Relaxed crystal structures

Zr5Ge3 (Pnma), relaxed in r2SCAN:
{"group": "Pnma", "cell": {"a": 10.658, "b": 8.348, "c": 7.247}, "sites": [["Zr", "8d", 0.0652, 0.0515, 0.1879], ["Zr", "4c", 0.2252, 0.25, 0.8304], ["Zr", "4c", 0.2931, 0.25, 0.343], ["Zr", "4c", 0.0015, 0.25, 0.5241], ["Ge", "8d", 0.325, 0.0068, 0.0637], ["Ge", "4c", 0.476, 0.25, 0.595]]}
